Relaxed point defects in La12Mg3Al5BiSe27 (P1)

Each is one defect in a periodic cell, named by the atoms that it adds and removes. Nearby atoms may have rearranged, and its site needn't be the most stable one. Unless it was free, the lattice is the bulk crystal's, which may come from another functional.

One Se vacancy (Al10Bi2La24Mg6Se53), relaxed in r2SCAN:
95
Lattice="-5.2721 9.2062 0.0044 -10.5131 18.4241 -13.1382 -15.8042 -9.1991 0.0465" pbc="T T T"
Se -21.084 12.334 -13.076
Se -24.54 14.105 -13.058
Se -17.829 14.454 -12.999
Se -15.564 17.539 -12.97
Se -19.328 23.248 -12.987
Se -28.336 14.496 -12.941
Se -26.158 17.598 -12.867
Se -15.762 21.499 -12.933
Mg -26.305 9.254 -12.699
Mg -21.079 18.432 -12.712
Al -15.824 15.347 -12.048
Al -26.306 15.359 -12.017
La -23.462 11.325 -11.551
La -20.741 14.917 -11.562
La -18.996 10.73 -11.545
La -13.677 19.855 -11.517
La -18.248 20.497 -11.524
La -15.377 24.148 -11.515
Se -12.281 17.179 -11.052
Se -24.315 8.329 -10.995
Se -26.477 11.434 -10.965
Se -15.986 11.415 -10.972
Se -22.875 17.2 -11.022
Se -19.095 17.487 -11.03
Se -12.223 13.599 -9.758
Se -21.297 10.111 -9.681
Se -19.07 13.193 -9.68
Se -22.821 13.599 -9.692
Se -15.812 15.335 -9.679
Se -16.023 19.281 -9.706
Se -13.735 22.354 -9.687
Se -21.036 6.118 -9.645
Mg -15.795 9.223 -9.47
Mg -26.288 9.247 -9.441
Al -10.49 12.27 -8.794
Al -21.065 12.287 -8.731
La -13.414 16.487 -8.275
La -18.636 7.224 -8.196
La -23.124 7.758 -8.173
La -16.152 12.74 -8.156
La -17.89 16.959 -8.204
La -21.3 3.533 -8.086
Se -10.362 16.351 -7.676
Se -15.627 7.127 -7.606
Se -17.665 10.105 -7.562
Se -7.1 10.144 -7.607
Se -14.07 10.382 -7.635
Se -24.571 10.382 -7.545
Se -15.727 2.972 -6.356
Se -23.038 5.287 -6.382
Se -12.542 5.307 -6.405
Se -20.866 8.41 -6.363
Se -10.352 8.434 -6.391
Se -10.455 12.191 -6.416
Bi -13.676 13.999 -6.393
Al -21.023 0.007 -6.108
Bi -18.851 4.793 -6.144
Al -15.759 9.198 -6.139
Al -10.492 6.196 -5.486
Al -21.02 6.196 -5.42
La -10.379 14.85 -5.016
La -15.582 5.605 -4.907
La -8.432 10.625 -4.875
La -12.919 11.168 -4.892
La -13.696 1.399 -4.816
La -18.137 1.912 -4.756
Se -19.202 -0.972 -4.479
Se -21.239 2.143 -4.479
Se -7.034 7.985 -4.464
Se -13.93 8.254 -4.497
Se -15.977 11.322 -4.52
Se -17.582 7.948 -4.384
Se -8.559 13.187 -3.162
Se -13.792 3.95 -3.149
Se -10.584 6.211 -3.078
Se -15.85 -3.035 -3.019
Se -15.955 0.766 -2.992
Se -7.062 4.321 -3.045
Se -10.749 10.049 -3.047
Mg -5.294 9.213 -2.869
Mg -10.553 -0.002 -2.846
Al -16.036 3.21 -2.412
Al -5.251 3.058 -2.164
La -10.919 3.539 -1.723
La -16.24 -5.687 -1.642
La -13.485 -1.824 -1.58
La -17.93 -1.393 -1.614
La -8.106 7.149 -1.628
La -12.689 7.771 -1.615
Se -10.444 -2.215 -1.206
Se -12.523 1.01 -1.153
Se -19.287 1.339 -1.227
Se -8.784 1.26 -1.17
Se -5.082 7.046 -1.163
Se -7.269 10.147 -1.176
